Relaxed structures: Sc2PCl3

A uniaxial stress strained Sc2PCl3 along [110]. Positive strain is tensile. Indices refer to the conventional cell of the ordered crystal (P4/mmm). On the tetragonal axes of the simpler crystal in which P and Cl aren't told apart, [110] is of the type <100>. The atoms and the rest of the lattice relaxed, so that the only stress is the imposed one.

Sc2PCl3 (P4/mmm), -1.5% uniaxial strain along [110], relaxed in PBEsol (Quantum ESPRESSO):
{"group": "Cmmm", "cell": {"a": 7.18, "b": 7.336, "c": 4.939}, "sites": [["Cl", "2a", 0, 0, 0], ["Cl", "4f", 0.25, 0.25, 0.5], ["P", "2b", 0, 0.5, 0], ["Sc", "4e", 0.25, 0.25, 0]]}

Sc2PCl3 (P4/mmm), +1.5% uniaxial strain along [110], relaxed in PBEsol (Quantum ESPRESSO):
{"group": "Cmmm", "cell": {"a": 7.246, "b": 7.399, "c": 4.934}, "sites": [["Cl", "2a", 0, 0, 0], ["Cl", "4f", 0.25, 0.25, 0.5], ["P", "2b", 0, 0.5, 0], ["Sc", "4e", 0.25, 0.25, 0]]}

Sc2PCl3 (P4/mmm), +3% uniaxial strain along [110], relaxed in PBEsol (Quantum ESPRESSO):
{"group": "Cmmm", "cell": {"a": 7.204, "b": 7.508, "c": 4.931}, "sites": [["Cl", "2a", 0, 0, 0], ["Cl", "4f", 0.25, 0.25, 0.5], ["P", "2b", 0, 0.5, 0], ["Sc", "4e", 0.25, 0.25, 0]]}

Sc2PCl3 (P4/mmm), +3% uniaxial strain along [110], other dimensions held, relaxed in PBEsol (Quantum ESPRESSO):
{"group": "Cmmm", "cell": {"a": 7.29, "b": 7.508, "c": 4.937}, "sites": [["Cl", "2a", 0, 0, 0], ["Cl", "4f", 0.25, 0.25, 0.5], ["P", "2b", 0, 0.5, 0], ["Sc", "4e", 0.25, 0.25, 0]]}
